Relaxed structures from a DFT study of the reaction Ge2H6(g) → GeH3* + GeH3* (dissociative adsorption; the two halves go to facing atoms of two dimer rows) at whichever two nearby dimer atoms give the lowest path (bare Si and bare Si) on clean Si(001)-2×1, strained by −3.0% in its plane

They can include metastable forms and reference structures, such as a clean host or a free molecule. Learned potentials proposed many of the starting structures, and made any amorphous part.

A slab (H32Si112), relaxed in r2SCAN+rVV10 with the first 64 atoms held:
144
Lattice="14.9135 0 0 0 14.9135 0 0 0 27.5" pbc="T T F"
H 1.864 0.753 6
H 5.593 0.753 6
H 9.321 0.753 6
H 13.049 0.753 6
H 1.864 2.975 6
H 5.593 2.975 6
H 9.321 2.975 6
H 13.049 2.975 6
H 1.864 4.482 6
H 5.593 4.482 6
H 9.321 4.482 6
H 13.049 4.482 6
H 1.864 6.704 6
H 5.593 6.704 6
H 9.321 6.704 6
H 13.049 6.704 6
H 1.864 8.21 6
H 5.593 8.21 6
H 9.321 8.21 6
H 13.049 8.21 6
H 1.864 10.432 6
H 5.593 10.432 6
H 9.321 10.432 6
H 13.049 10.432 6
H 1.864 11.938 6
H 5.593 11.938 6
H 9.321 11.938 6
H 13.049 11.938 6
H 1.864 14.16 6
H 5.593 14.16 6
H 9.321 14.16 6
H 13.049 14.16 6
Si 1.864 1.864 6.993
Si 5.593 1.864 6.993
Si 9.321 1.864 6.993
Si 13.049 1.864 6.993
Si 1.864 5.593 6.993
Si 5.593 5.593 6.993
Si 9.321 5.593 6.993
Si 13.049 5.593 6.993
Si 1.864 9.321 6.993
Si 5.593 9.321 6.993
Si 9.321 9.321 6.993
Si 13.049 9.321 6.993
Si 1.864 13.049 6.993
Si 5.593 13.049 6.993
Si 9.321 13.049 6.993
Si 13.049 13.049 6.993
Si 0 1.864 8.38
Si 3.728 1.864 8.38
Si 7.457 1.864 8.38
Si 11.185 1.864 8.38
Si 0 5.593 8.38
Si 3.728 5.593 8.38
Si 7.457 5.593 8.38
Si 11.185 5.593 8.38
Si 0 9.321 8.38
Si 3.728 9.321 8.38
Si 7.457 9.321 8.38
Si 11.185 9.321 8.38
Si 0 13.049 8.38
Si 3.728 13.049 8.38
Si 7.457 13.049 8.38
Si 11.185 13.049 8.38
Si 3.747 0 9.766
Si 7.394 0 9.769
Si 11.204 0 9.766
Si 14.851 0 9.769
Si 3.791 3.728 9.769
Si 7.438 3.729 9.765
Si 11.248 3.728 9.769
Si 14.895 3.729 9.766
Si 3.747 7.457 9.766
Si 7.394 7.457 9.769
Si 11.203 7.456 9.766
Si 14.851 7.457 9.769
Si 3.791 11.185 9.769
Si 7.438 11.186 9.766
Si 11.248 11.185 9.769
Si 14.895 11.186 9.766
Si 1.841 0.001 11.063
Si 1.888 3.73 11.063
Si 9.344 3.729 11.063
Si 1.841 7.458 11.063
Si 9.297 7.455 11.064
Si 1.888 11.187 11.063
Si 9.344 11.186 11.063
Si 9.298 14.912 11.062
Si 5.562 0 11.246
Si 13.019 -0.001 11.246
Si 5.623 3.729 11.246
Si 13.08 3.728 11.246
Si 5.562 7.457 11.246
Si 13.019 7.456 11.246
Si 5.623 11.186 11.246
Si 13.08 11.185 11.246
Si 1.863 1.866 12.425
Si 9.321 1.864 12.423
Si 1.864 5.594 12.428
Si 9.322 5.592 12.429
Si 1.864 9.323 12.425
Si 9.321 9.321 12.424
Si 9.321 13.049 12.429
Si 1.865 13.051 12.428
Si 5.592 1.865 12.676
Si 13.05 1.863 12.677
Si 5.592 5.593 12.677
Si 13.049 5.592 12.677
Si 5.592 9.322 12.676
Si 13.049 9.32 12.677
Si 5.593 13.05 12.677
Si 13.049 13.048 12.677
Si 0.088 1.745 13.978
Si 7.546 1.748 13.973
Si 3.639 1.982 13.976
Si 11.096 1.979 13.974
Si 3.641 5.472 13.979
Si 11.099 5.471 13.981
Si 0.088 5.709 13.979
Si 7.543 5.714 13.98
Si 0.088 9.201 13.977
Si 7.546 9.206 13.975
Si 3.639 9.439 13.976
Si 11.096 9.436 13.975
Si 3.641 12.929 13.979
Si 11.098 12.928 13.98
Si 0.088 13.166 13.978
Si 7.544 13.171 13.98
Si 2.736 -0.001 14.72
Si 0.99 3.726 14.723
Si 8.45 3.731 14.718
Si 2.737 7.456 14.72
Si 10.194 7.454 14.722
Si 0.991 11.184 14.721
Si 8.449 11.188 14.721
Si 10.194 14.91 14.721
Si 0.534 -0.001 15.515
Si 7.991 0.005 15.514
Si 3.193 3.727 15.515
Si 10.651 3.723 15.515
Si 0.535 7.456 15.515
Si 7.991 7.461 15.514
Si 3.194 11.183 15.515
Si 10.651 11.181 15.515

A slab (Ge2H38Si112), relaxed in r2SCAN+rVV10 with the first 64 atoms held:
152
Lattice="14.9135 0 0 0 14.9135 0 0 0 27.5" pbc="T T F"
H 1.864 0.753 6
H 5.593 0.753 6
H 9.321 0.753 6
H 13.049 0.753 6
H 1.864 2.975 6
H 5.593 2.975 6
H 9.321 2.975 6
H 13.049 2.975 6
H 1.864 4.482 6
H 5.593 4.482 6
H 9.321 4.482 6
H 13.049 4.482 6
H 1.864 6.704 6
H 5.593 6.704 6
H 9.321 6.704 6
H 13.049 6.704 6
H 1.864 8.21 6
H 5.593 8.21 6
H 9.321 8.21 6
H 13.049 8.21 6
H 1.864 10.432 6
H 5.593 10.432 6
H 9.321 10.432 6
H 13.049 10.432 6
H 1.864 11.938 6
H 5.593 11.938 6
H 9.321 11.938 6
H 13.049 11.938 6
H 1.864 14.16 6
H 5.593 14.16 6
H 9.321 14.16 6
H 13.049 14.16 6
Si 1.864 1.864 6.993
Si 5.593 1.864 6.993
Si 9.321 1.864 6.993
Si 13.049 1.864 6.993
Si 1.864 5.593 6.993
Si 5.593 5.593 6.993
Si 9.321 5.593 6.993
Si 13.049 5.593 6.993
Si 1.864 9.321 6.993
Si 5.593 9.321 6.993
Si 9.321 9.321 6.993
Si 13.049 9.321 6.993
Si 1.864 13.049 6.993
Si 5.593 13.049 6.993
Si 9.321 13.049 6.993
Si 13.049 13.049 6.993
Si 0 1.864 8.38
Si 3.728 1.864 8.38
Si 7.457 1.864 8.38
Si 11.185 1.864 8.38
Si 0 5.593 8.38
Si 3.728 5.593 8.38
Si 7.457 5.593 8.38
Si 11.185 5.593 8.38
Si 0 9.321 8.38
Si 3.728 9.321 8.38
Si 7.457 9.321 8.38
Si 11.185 9.321 8.38
Si 0 13.049 8.38
Si 3.728 13.049 8.38
Si 7.457 13.049 8.38
Si 11.185 13.049 8.38
Si 3.745 -0.001 9.766
Si 7.394 0 9.77
Si 11.204 0 9.767
Si 14.852 -0.001 9.772
Si 3.787 3.729 9.771
Si 7.439 3.728 9.766
Si 11.252 3.729 9.772
Si 14.897 3.729 9.768
Si 3.745 7.456 9.764
Si 7.395 7.456 9.766
Si 11.209 7.456 9.764
Si 14.85 7.456 9.768
Si 3.785 11.186 9.769
Si 7.439 11.186 9.764
Si 11.248 11.185 9.771
Si 14.889 11.188 9.763
Si 1.842 0.001 11.069
Si 1.886 3.736 11.072
Si 9.346 3.724 11.064
Si 1.839 7.455 11.06
Si 9.302 7.45 11.055
Si 1.877 11.193 11.059
Si 9.344 11.184 11.063
Si 9.297 14.91 11.064
Si 5.561 0 11.245
Si 13.019 0 11.249
Si 5.622 3.726 11.243
Si 5.563 7.453 11.239
Si 13.021 7.456 11.249
Si 5.622 11.188 11.238
Si 13.084 3.733 11.253
Si 13.079 11.183 11.251
Si 1.867 1.867 12.429
Si 9.322 1.86 12.428
Si 1.867 5.6 12.435
Si 9.326 5.591 12.425
Si 1.85 9.328 12.406
Si 9.326 9.312 12.416
Si 1.865 13.049 12.435
Si 9.32 13.046 12.431
Si 5.592 1.863 12.675
Si 13.055 1.865 12.68
Si 5.59 5.59 12.67
Si 13.067 5.598 12.688
Si 5.591 9.322 12.659
Si 13.057 9.317 12.683
Si 5.589 13.048 12.673
Si 13.047 13.049 12.681
Si 3.62 9.436 13.918
Si 7.543 1.739 13.977
Si 0.094 1.755 13.982
Si 3.644 1.983 13.98
Si 11.099 1.978 13.978
Si 3.636 5.486 13.965
Si 11.104 5.474 13.977
Si 0.105 5.735 14
Si 7.542 5.7 13.966
Si 0.098 9.186 13.982
Si 7.543 9.195 13.951
Si 11.095 9.435 13.976
Si 3.645 12.93 13.986
Si 11.094 12.927 13.985
Si 0.085 13.172 13.984
Si 7.538 13.164 13.977
Si 2.742 0.001 14.725
Si 0.999 3.741 14.72
Si 8.448 3.721 14.717
Si 10.194 7.453 14.722
Si 0.982 11.181 14.705
Si 8.431 11.176 14.715
Si 10.192 14.911 14.724
Si 2.862 7.471 14.879
Si 0.539 0.006 15.516
Si 3.203 3.74 15.502
Si 10.649 3.727 15.511
Si 7.979 7.453 15.495
Si 3.187 11.157 15.484
Si 10.631 11.176 15.516
Si 7.988 14.908 15.516
Si 0.568 7.47 15.555
H 3.885 7.631 16.306
H 6.28 10.152 16.545
Ge 4.328 7.85 17.839
Ge 5.867 9.707 17.942
H 4.915 6.486 18.177
H 3.001 8.062 18.553
H 7.089 9.249 18.73
H 5.159 10.845 18.662

A slab (Ge2H38Si112), relaxed in r2SCAN+rVV10 with the first 64 atoms held:
152
Lattice="14.9135 0 0 0 14.9135 0 0 0 27.5" pbc="T T F"
H 1.864 0.753 6
H 5.593 0.753 6
H 9.321 0.753 6
H 13.049 0.753 6
H 1.864 2.975 6
H 5.593 2.975 6
H 9.321 2.975 6
H 13.049 2.975 6
H 1.864 4.482 6
H 5.593 4.482 6
H 9.321 4.482 6
H 13.049 4.482 6
H 1.864 6.704 6
H 5.593 6.704 6
H 9.321 6.704 6
H 13.049 6.704 6
H 1.864 8.21 6
H 5.593 8.21 6
H 9.321 8.21 6
H 13.049 8.21 6
H 1.864 10.432 6
H 5.593 10.432 6
H 9.321 10.432 6
H 13.049 10.432 6
H 1.864 11.938 6
H 5.593 11.938 6
H 9.321 11.938 6
H 13.049 11.938 6
H 1.864 14.16 6
H 5.593 14.16 6
H 9.321 14.16 6
H 13.049 14.16 6
Si 1.864 1.864 6.993
Si 5.593 1.864 6.993
Si 9.321 1.864 6.993
Si 13.049 1.864 6.993
Si 1.864 5.593 6.993
Si 5.593 5.593 6.993
Si 9.321 5.593 6.993
Si 13.049 5.593 6.993
Si 1.864 9.321 6.993
Si 5.593 9.321 6.993
Si 9.321 9.321 6.993
Si 13.049 9.321 6.993
Si 1.864 13.049 6.993
Si 5.593 13.049 6.993
Si 9.321 13.049 6.993
Si 13.049 13.049 6.993
Si 0 1.864 8.38
Si 3.728 1.864 8.38
Si 7.457 1.864 8.38
Si 11.185 1.864 8.38
Si 0 5.593 8.38
Si 3.728 5.593 8.38
Si 7.457 5.593 8.38
Si 11.185 5.593 8.38
Si 0 9.321 8.38
Si 3.728 9.321 8.38
Si 7.457 9.321 8.38
Si 11.185 9.321 8.38
Si 0 13.049 8.38
Si 3.728 13.049 8.38
Si 7.457 13.049 8.38
Si 11.185 13.049 8.38
Si 3.746 0 9.766
Si 7.393 0 9.77
Si 11.204 0 9.767
Si 14.853 0 9.771
Si 3.787 3.729 9.772
Si 7.436 3.729 9.768
Si 11.249 3.728 9.77
Si 14.898 3.728 9.766
Si 3.747 7.456 9.764
Si 7.394 7.456 9.769
Si 11.207 7.456 9.764
Si 14.852 7.456 9.767
Si 3.786 11.185 9.771
Si 7.436 11.185 9.765
Si 11.248 11.186 9.769
Si 14.893 11.188 9.763
Si 1.843 0.001 11.068
Si 1.885 3.735 11.071
Si 9.345 3.727 11.063
Si 1.841 7.456 11.06
Si 9.301 7.453 11.058
Si 1.881 11.189 11.064
Si 9.344 11.185 11.061
Si 9.297 14.911 11.064
Si 5.561 0 11.246
Si 13.02 0 11.247
Si 5.62 3.73 11.248
Si 13.083 3.728 11.245
Si 5.563 7.455 11.244
Si 13.021 7.456 11.244
Si 5.621 11.185 11.245
Si 13.081 11.187 11.244
Si 1.866 1.867 12.429
Si 9.322 1.863 12.427
Si 1.868 5.599 12.431
Si 9.327 5.593 12.425
Si 1.858 9.323 12.414
Si 9.329 9.317 12.419
Si 9.32 13.046 12.429
Si 1.865 13.05 12.433
Si 5.59 1.864 12.677
Si 13.055 1.865 12.678
Si 5.585 5.594 12.68
Si 13.065 5.592 12.673
Si 5.588 9.319 12.673
Si 13.061 9.322 12.672
Si 5.589 13.048 12.676
Si 13.051 13.049 12.677
Si 3.619 9.427 13.943
Si 0.092 1.749 13.982
Si 7.543 1.741 13.977
Si 3.641 1.984 13.983
Si 11.101 1.982 13.977
Si 3.626 5.494 13.973
Si 11.11 5.47 13.97
Si 0.097 5.727 13.983
Si 7.545 5.703 13.969
Si 0.094 9.186 13.976
Si 7.548 9.197 13.959
Si 11.107 9.447 13.969
Si 3.643 12.931 13.986
Si 11.097 12.931 13.979
Si 0.087 13.167 13.982
Si 7.541 13.163 13.978
Si 2.738 0.001 14.726
Si 10.195 0.001 14.721
Si 0.992 3.738 14.717
Si 8.449 3.723 14.716
Si 10.224 7.458 14.709
Si 0.983 11.177 14.709
Si 8.442 11.179 14.716
Si 2.824 7.467 14.896
Si 0.536 0.001 15.517
Si 3.195 3.74 15.505
Si 10.651 3.73 15.51
Si 0.519 7.461 15.547
Si 8.018 7.454 15.486
Si 3.187 11.164 15.492
Si 10.645 11.182 15.514
Si 7.991 14.91 15.513
H 3.57 7.702 16.467
H 6.234 10.014 16.68
H 5.359 6.146 17.131
Ge 4.604 7.358 17.652
Ge 5.867 9.38 18.013
H 3.654 6.969 18.78
H 7.121 9 18.79
H 4.995 10.325 18.828

A slab (Ge2H38Si112), relaxed in r2SCAN+rVV10 with the first 64 atoms held:
152
Lattice="14.9135 0 0 0 14.9135 0 0 0 27.5" pbc="T T F"
H 1.864 0.753 6
H 5.593 0.753 6
H 9.321 0.753 6
H 13.049 0.753 6
H 1.864 2.975 6
H 5.593 2.975 6
H 9.321 2.975 6
H 13.049 2.975 6
H 1.864 4.482 6
H 5.593 4.482 6
H 9.321 4.482 6
H 13.049 4.482 6
H 1.864 6.704 6
H 5.593 6.704 6
H 9.321 6.704 6
H 13.049 6.704 6
H 1.864 8.21 6
H 5.593 8.21 6
H 9.321 8.21 6
H 13.049 8.21 6
H 1.864 10.432 6
H 5.593 10.432 6
H 9.321 10.432 6
H 13.049 10.432 6
H 1.864 11.938 6
H 5.593 11.938 6
H 9.321 11.938 6
H 13.049 11.938 6
H 1.864 14.16 6
H 5.593 14.16 6
H 9.321 14.16 6
H 13.049 14.16 6
Si 1.864 1.864 6.993
Si 5.593 1.864 6.993
Si 9.321 1.864 6.993
Si 13.049 1.864 6.993
Si 1.864 5.593 6.993
Si 5.593 5.593 6.993
Si 9.321 5.593 6.993
Si 13.049 5.593 6.993
Si 1.864 9.321 6.993
Si 5.593 9.321 6.993
Si 9.321 9.321 6.993
Si 13.049 9.321 6.993
Si 1.864 13.049 6.993
Si 5.593 13.049 6.993
Si 9.321 13.049 6.993
Si 13.049 13.049 6.993
Si 0 1.864 8.38
Si 3.728 1.864 8.38
Si 7.457 1.864 8.38
Si 11.185 1.864 8.38
Si 0 5.593 8.38
Si 3.728 5.593 8.38
Si 7.457 5.593 8.38
Si 11.185 5.593 8.38
Si 0 9.321 8.38
Si 3.728 9.321 8.38
Si 7.457 9.321 8.38
Si 11.185 9.321 8.38
Si 0 13.049 8.38
Si 3.728 13.049 8.38
Si 7.457 13.049 8.38
Si 11.185 13.049 8.38
Si 3.749 0 9.766
Si 7.397 0.001 9.77
Si 11.204 0 9.765
Si 14.852 0.001 9.768
Si 3.792 3.728 9.77
Si 7.44 3.727 9.765
Si 11.246 3.728 9.771
Si 14.895 3.728 9.766
Si 3.746 7.457 9.766
Si 7.393 7.457 9.767
Si 11.203 7.457 9.766
Si 14.851 7.457 9.769
Si 3.79 11.184 9.77
Si 7.436 11.187 9.763
Si 11.244 11.184 9.771
Si 14.893 11.185 9.766
Si 1.843 0 11.062
Si 9.3 0.003 11.066
Si 1.888 3.729 11.063
Si 9.342 3.731 11.068
Si 1.84 7.457 11.063
Si 9.295 7.459 11.06
Si 1.886 11.183 11.064
Si 9.337 11.185 11.064
Si 5.564 0 11.246
Si 13.021 0.002 11.244
Si 5.626 3.727 11.245
Si 13.079 3.73 11.247
Si 5.562 7.456 11.245
Si 13.02 7.457 11.245
Si 5.623 11.184 11.245
Si 13.078 11.182 11.247
Si 1.867 1.864 12.426
Si 9.325 1.866 12.431
Si 1.869 5.593 12.427
Si 9.321 5.597 12.422
Si 1.865 9.32 12.431
Si 9.314 9.324 12.422
Si 1.867 13.049 12.425
Si 9.323 13.05 12.425
Si 5.599 1.864 12.678
Si 13.051 1.864 12.677
Si 5.603 5.591 12.673
Si 13.047 5.594 12.677
Si 5.6 9.319 12.675
Si 13.045 9.318 12.68
Si 5.596 13.049 12.675
Si 13.053 13.05 12.67
Si 0.089 1.741 13.977
Si 7.55 1.744 13.984
Si 3.645 1.983 13.977
Si 11.103 1.989 13.984
Si 3.651 5.473 13.973
Si 11.082 5.49 13.957
Si 0.089 5.704 13.973
Si 7.553 5.716 13.976
Si 0.084 9.195 13.981
Si 7.546 9.183 13.983
Si 3.647 9.44 13.976
Si 11.074 9.425 13.951
Si 3.644 12.932 13.975
Si 11.103 12.941 13.97
Si 0.089 13.163 13.974
Si 7.548 13.163 13.977
Si 2.74 0.001 14.719
Si 10.199 0.007 14.722
Si 0.995 3.723 14.717
Si 8.453 3.731 14.716
Si 2.754 7.455 14.72
Si 0.99 11.179 14.717
Si 8.441 11.173 14.71
Si 10.285 7.458 14.9
Si 3.197 3.73 15.512
Si 10.658 3.748 15.501
Si 0.55 7.447 15.509
Si 7.978 7.447 15.537
Si 3.193 11.185 15.511
Si 10.651 11.184 15.482
Si 0.537 14.908 15.513
Si 7.997 14.908 15.515
H 11.076 7.31 16.449
H 12.87 8.929 16.945
Ge 11.802 8.112 17.655
H 8.856 9.431 17.947
H 12.423 6.925 18.384
Ge 10.078 9.304 18.839
H 10.631 10.669 19.214
H 9.739 8.499 20.088

A slab (Ge2H40Si112), relaxed in r2SCAN+rVV10 with the first 64 atoms held:
154
Lattice="14.9135 0 0 0 14.9135 0 0 0 27.5" pbc="T T F"
H 1.864 0.753 6
H 5.593 0.753 6
H 9.321 0.753 6
H 13.049 0.753 6
H 1.864 2.975 6
H 5.593 2.975 6
H 9.321 2.975 6
H 13.049 2.975 6
H 1.864 4.482 6
H 5.593 4.482 6
H 9.321 4.482 6
H 13.049 4.482 6
H 1.864 6.704 6
H 5.593 6.704 6
H 9.321 6.704 6
H 13.049 6.704 6
H 1.864 8.21 6
H 5.593 8.21 6
H 9.321 8.21 6
H 13.049 8.21 6
H 1.864 10.432 6
H 5.593 10.432 6
H 9.321 10.432 6
H 13.049 10.432 6
H 1.864 11.938 6
H 5.593 11.938 6
H 9.321 11.938 6
H 13.049 11.938 6
H 1.864 14.16 6
H 5.593 14.16 6
H 9.321 14.16 6
H 13.049 14.16 6
Si 1.864 1.864 6.993
Si 5.593 1.864 6.993
Si 9.321 1.864 6.993
Si 13.049 1.864 6.993
Si 1.864 5.593 6.993
Si 5.593 5.593 6.993
Si 9.321 5.593 6.993
Si 13.049 5.593 6.993
Si 1.864 9.321 6.993
Si 5.593 9.321 6.993
Si 9.321 9.321 6.993
Si 13.049 9.321 6.993
Si 1.864 13.049 6.993
Si 5.593 13.049 6.993
Si 9.321 13.049 6.993
Si 13.049 13.049 6.993
Si 0 1.864 8.38
Si 3.728 1.864 8.38
Si 7.457 1.864 8.38
Si 11.185 1.864 8.38
Si 0 5.593 8.38
Si 3.728 5.593 8.38
Si 7.457 5.593 8.38
Si 11.185 5.593 8.38
Si 0 9.321 8.38
Si 3.728 9.321 8.38
Si 7.457 9.321 8.38
Si 11.185 9.321 8.38
Si 0 13.049 8.38
Si 3.728 13.049 8.38
Si 7.457 13.049 8.38
Si 11.185 13.049 8.38
Si 3.745 0 9.772
Si 7.394 0.001 9.771
Si 11.202 0 9.772
Si 14.852 0.001 9.771
Si 3.784 3.727 9.772
Si 7.435 3.728 9.768
Si 11.241 3.724 9.765
Si 14.903 3.728 9.766
Si 3.763 7.457 9.761
Si 7.4 7.457 9.766
Si 11.215 7.459 9.76
Si 14.861 7.456 9.764
Si 3.78 11.186 9.773
Si 7.431 11.185 9.767
Si 11.227 11.186 9.771
Si 14.89 11.188 9.761
Si 1.856 7.455 11.047
Si 9.308 7.46 11.049
Si 1.837 0.004 11.072
Si 9.293 -0.001 11.071
Si 1.887 3.74 11.082
Si 9.341 3.725 11.067
Si 1.874 11.187 11.069
Si 9.326 11.174 11.08
Si 5.617 3.726 11.248
Si 13.078 3.715 11.228
Si 13.034 7.457 11.239
Si 5.615 11.184 11.247
Si 13.069 11.198 11.228
Si 5.566 0 11.253
Si 13.022 0.001 11.251
Si 5.577 7.455 11.251
Si 1.868 1.87 12.441
Si 9.325 1.864 12.44
Si 1.921 5.614 12.429
Si 9.376 5.599 12.399
Si 1.893 9.312 12.404
Si 9.34 9.303 12.433
Si 9.32 13.046 12.434
Si 1.862 13.051 12.436
Si 13.039 5.574 12.644
Si 13.026 9.34 12.646
Si 5.601 1.865 12.687
Si 13.059 1.866 12.681
Si 5.577 5.588 12.68
Si 5.572 9.323 12.681
Si 5.599 13.047 12.683
Si 13.054 13.049 12.679
Si 0.092 5.618 13.903
Si 7.576 5.62 13.899
Si 0.081 9.293 13.902
Si 0.092 1.74 14
Si 7.549 1.732 14.003
Si 3.648 1.982 13.99
Si 11.109 1.98 13.986
Si 3.638 5.536 14.011
Si 11.102 5.513 13.957
Si 7.538 9.263 13.964
Si 3.61 9.396 13.966
Si 11.09 9.404 13.961
Si 3.644 12.944 13.981
Si 11.101 12.941 13.979
Si 0.087 13.173 13.996
Si 7.549 13.162 13.994
Si 2.737 0.006 14.733
Si 10.198 0.005 14.731
Si 1.049 3.694 14.74
Si 8.517 3.685 14.729
Si 1.041 11.218 14.731
Si 8.502 11.207 14.745
Si 10.625 7.458 15.144
Si 8.238 7.423 15.228
Si 0.721 7.455 15.183
Si 3.107 7.48 15.205
Si 3.244 3.743 15.513
Si 10.714 3.749 15.497
Si 3.239 11.175 15.492
Si 10.704 11.173 15.495
Si 0.534 14.912 15.531
Si 7.996 14.902 15.531
H 0.112 7.455 16.544
H 11.162 7.454 16.538
H 6.3 6.237 17.547
Ge 7.598 7.036 17.482
Ge 3.629 7.764 17.512
H 4.906 8.575 17.701
H 8.713 6.178 18.077
H 2.478 8.543 18.144
H 3.766 6.428 18.234
H 7.463 8.315 18.3

A slab (Ge2H38Si112), relaxed in r2SCAN+rVV10 with the first 64 atoms held:
152
Lattice="14.9135 0 0 0 14.9135 0 0 0 27.5" pbc="T T F"
H 1.864 0.753 6
H 5.593 0.753 6
H 9.321 0.753 6
H 13.049 0.753 6
H 1.864 2.975 6
H 5.593 2.975 6
H 9.321 2.975 6
H 13.049 2.975 6
H 1.864 4.482 6
H 5.593 4.482 6
H 9.321 4.482 6
H 13.049 4.482 6
H 1.864 6.704 6
H 5.593 6.704 6
H 9.321 6.704 6
H 13.049 6.704 6
H 1.864 8.21 6
H 5.593 8.21 6
H 9.321 8.21 6
H 13.049 8.21 6
H 1.864 10.432 6
H 5.593 10.432 6
H 9.321 10.432 6
H 13.049 10.432 6
H 1.864 11.938 6
H 5.593 11.938 6
H 9.321 11.938 6
H 13.049 11.938 6
H 1.864 14.16 6
H 5.593 14.16 6
H 9.321 14.16 6
H 13.049 14.16 6
Si 1.864 1.864 6.993
Si 5.593 1.864 6.993
Si 9.321 1.864 6.993
Si 13.049 1.864 6.993
Si 1.864 5.593 6.993
Si 5.593 5.593 6.993
Si 9.321 5.593 6.993
Si 13.049 5.593 6.993
Si 1.864 9.321 6.993
Si 5.593 9.321 6.993
Si 9.321 9.321 6.993
Si 13.049 9.321 6.993
Si 1.864 13.049 6.993
Si 5.593 13.049 6.993
Si 9.321 13.049 6.993
Si 13.049 13.049 6.993
Si 0 1.864 8.38
Si 3.728 1.864 8.38
Si 7.457 1.864 8.38
Si 11.185 1.864 8.38
Si 0 5.593 8.38
Si 3.728 5.593 8.38
Si 7.457 5.593 8.38
Si 11.185 5.593 8.38
Si 0 9.321 8.38
Si 3.728 9.321 8.38
Si 7.457 9.321 8.38
Si 11.185 9.321 8.38
Si 0 13.049 8.38
Si 3.728 13.049 8.38
Si 7.457 13.049 8.38
Si 11.185 13.049 8.38
Si 3.748 0 9.77
Si 7.395 0 9.77
Si 11.202 0 9.771
Si 14.853 0.001 9.77
Si 3.783 3.727 9.77
Si 7.434 3.727 9.765
Si 11.238 3.724 9.765
Si 14.904 3.728 9.766
Si 3.757 7.457 9.768
Si 7.403 7.457 9.771
Si 11.214 7.458 9.761
Si 14.862 7.456 9.766
Si 3.781 11.186 9.77
Si 7.431 11.186 9.764
Si 11.226 11.186 9.771
Si 14.893 11.188 9.761
Si 1.841 0.005 11.068
Si 1.889 3.743 11.081
Si 9.337 3.726 11.066
Si 1.85 7.456 11.063
Si 9.312 7.459 11.059
Si 1.877 11.186 11.068
Si 9.324 11.172 11.08
Si 9.293 14.911 11.071
Si 13.023 0.001 11.25
Si 5.616 3.725 11.242
Si 13.078 3.713 11.225
Si 13.033 7.457 11.238
Si 5.616 11.186 11.243
Si 13.07 11.201 11.225
Si 5.567 0 11.252
Si 5.576 7.456 11.252
Si 1.87 1.869 12.434
Si 9.324 1.864 12.436
Si 1.922 5.611 12.443
Si 9.374 5.596 12.409
Si 1.896 9.318 12.417
Si 9.34 9.304 12.441
Si 9.319 13.045 12.432
Si 1.866 13.053 12.43
Si 13.034 5.572 12.64
Si 13.024 9.342 12.641
Si 5.6 1.865 12.683
Si 13.059 1.865 12.68
Si 5.578 5.582 12.675
Si 5.575 9.328 12.678
Si 5.599 13.047 12.68
Si 13.055 13.049 12.678
Si 0.077 5.607 13.913
Si 7.568 5.62 13.903
Si 0.068 9.3 13.912
Si 0.095 1.738 13.992
Si 7.548 1.734 13.999
Si 3.649 1.983 13.986
Si 11.107 1.98 13.982
Si 3.647 5.53 14.015
Si 11.108 5.497 13.96
Si 7.535 9.266 13.966
Si 3.62 9.403 13.971
Si 11.098 9.42 13.964
Si 3.645 12.942 13.978
Si 11.101 12.94 13.976
Si 0.091 13.173 13.988
Si 7.548 13.163 13.993
Si 2.739 0.005 14.728
Si 10.196 0.004 14.723
Si 1.05 3.69 14.739
Si 8.514 3.686 14.728
Si 1.043 11.218 14.731
Si 8.503 11.21 14.744
Si 0.754 7.453 15.125
Si 10.607 7.458 15.087
Si 8.237 7.425 15.227
Si 3.133 7.48 15.205
Si 3.246 3.738 15.517
Si 10.71 3.739 15.505
Si 3.242 11.179 15.497
Si 10.704 11.181 15.503
Si 0.536 14.911 15.525
Si 7.996 14.905 15.527
H 6.292 6.243 17.543
Ge 7.596 7.033 17.479
Ge 3.624 7.764 17.519
H 4.899 8.575 17.725
H 8.703 6.164 18.072
H 2.464 8.542 18.135
H 3.751 6.427 18.24
H 7.47 8.308 18.304
